Relaxed structures from a DFT study of a free-standing (100) film of 6 cation layers cut from polar orthorhombic (Pca21) ZrO2; polar axis c, bare

They can include metastable forms, forms that only their symmetry keeps from distorting, and reference structures, such as a clean host or a free molecule. Many lattices were held, and may come from another functional. Learned potentials proposed many of the starting structures, and made any amorphous part.

A film (24 O and 12 Zr atoms), relaxed in r2SCAN+rVV10:
36
Lattice="5.0622 0 0 0 5.0847 0 0 0 29.3" pbc="T T F"
O 2.509 2.564 6.99
O 0.023 0.159 7.142
Zr 1.311 3.846 7.923
Zr 3.773 1.357 8.065
O 4.888 2.877 8.802
O 2.454 0.042 9.008
O 2.447 2.595 9.597
O 4.865 0.4 9.861
Zr 3.756 3.861 10.535
Zr 1.331 1.333 10.792
O 0.286 3.018 11.45
O 2.683 0.057 11.778
O 2.692 2.603 12.196
O 0.291 0.499 12.551
Zr 1.35 3.862 13.182
Zr 3.745 1.327 13.465
O 4.788 3.059 14.088
O 2.393 0.064 14.467
O 2.393 2.607 14.833
O 4.788 0.517 15.212
Zr 3.745 3.87 15.835
Zr 1.35 1.321 16.118
O 0.292 3.042 16.749
O 2.693 0.063 17.104
O 2.684 2.6 17.521
O 0.287 0.478 17.851
Zr 1.333 3.877 18.508
Zr 3.758 1.322 18.764
O 4.867 2.946 19.439
O 2.449 0.056 19.702
O 2.456 2.588 20.291
O 4.89 0.338 20.499
Zr 3.775 3.903 21.235
Zr 1.313 1.308 21.377
O 0.027 2.707 22.157
O 2.513 0.027 22.31
